Relaxed point defects in MgTe (F-43m)

Each is one defect in a periodic cell, named by the atoms that it adds and removes. Nearby atoms may have rearranged, and its site needn't be the most stable one. Unless it was free, the lattice is the bulk crystal's, which may come from another functional.

One interstitial H atom (HMg16Te16, net moment 1 μB), relaxed in r2SCAN with the lattice free:
33
Lattice="-6.45 6.4678 6.4494 -6.4492 -6.4672 6.4496 6.4904 -6.468 6.4899" pbc="T T T"
Te -1.638 1.581 4.796
Mg -3.329 3.158 6.348
Mg -3.25 -3.258 6.426
Mg 3.203 -3.221 6.409
Mg -0.011 -0.034 6.411
Mg -0.12 -6.405 6.522
H -1.644 -5.9 8.035
Te -4.902 -4.847 8.025
Te -1.637 -1.636 8.04
Te -4.881 1.582 8.039
Te 1.626 -4.848 8.055
Mg -3.153 -6.404 9.555
Mg -6.458 3.248 9.646
Mg 3.231 -6.484 9.659
Mg -0.022 -3.255 9.655
Mg -6.48 -3.22 9.669
Mg -3.265 -0.034 9.665
Te -4.808 -8.049 11.209
Te -8.101 1.621 11.224
Te 1.62 -8.088 11.297
Te -1.622 -4.847 11.303
Te -4.916 -1.582 11.317
Te 1.597 -1.619 11.274
Te -1.64 1.581 11.282
Mg -0.018 -6.483 12.908
Mg -3.267 -3.221 12.88
Mg -0.017 -0.014 12.909
Te -1.618 -8.116 14.509
Te -4.844 -4.886 14.487
Te -8.084 -1.81 14.49
Te -1.618 -1.648 14.508
Mg -3.216 -6.482 16.11
Mg -6.392 -3.312 16.184
